Relaxed crystal structures

Sc2SiS (I41/amd), relaxed in r2SCAN:
{"group": "I4_1/amd", "origin": 1, "cell": {"a": 5.353, "c": 10.706}, "sites": [["Si", "4a", 0, 0, 0], ["S", "4b", 0, 0, 0.5], ["Sc", "8e", 0, 0, 0.2512]]}

Sc2RuB2 (Cmmm), relaxed in r2SCAN:
{"group": "Cmmm", "cell": {"a": 3.157, "b": 11.878, "c": 3.391}, "sites": [["Ru", "2a", 0, 0, 0], ["B", "4i", 0, 0.2151, 0], ["Sc", "4j", 0, 0.3709, 0.5]]}

Sc2OsB2 (Cmmm), relaxed in r2SCAN:
{"group": "Cmmm", "cell": {"a": 3.172, "b": 11.771, "c": 3.415}, "sites": [["Os", "2a", 0, 0, 0], ["B", "4i", 0, 0.2131, 0], ["Sc", "4j", 0, 0.3707, 0.5]]}

Sc5Tc3B4 (Pmmm), relaxed in r2SCAN:
{"group": "Pmmm", "cell": {"a": 3.127, "b": 3.443, "c": 15.246}, "sites": [["Sc", "1e", 0, 0.5, 0], ["Sc", "2t", 0.5, 0.5, 0.1833], ["Sc", "2t", 0.5, 0.5, 0.3936], ["B", "2s", 0.5, 0, 0.0604], ["B", "2q", 0, 0, 0.119], ["Tc", "2q", 0, 0, 0.2833], ["Tc", "1c", 0, 0, 0.5]]}

BeSc4SiS3 (P3m1), relaxed in r2SCAN:
{"group": "P3m1", "cell": {"a": 3.69, "c": 12.835}, "sites": [["Be", "1b", "1/3", "2/3", 0], ["Si", "1c", "2/3", "1/3", 0.0146], ["Sc", "1a", 0, 0, 0.1528], ["S", "1b", "1/3", "2/3", 0.2747], ["Sc", "1c", "2/3", "1/3", 0.3896], ["S", "1a", 0, 0, 0.5087], ["Sc", "1b", "1/3", "2/3", 0.6278], ["S", "1c", "2/3", "1/3", 0.7422], ["Sc", "1a", 0, 0, 0.8665]]}
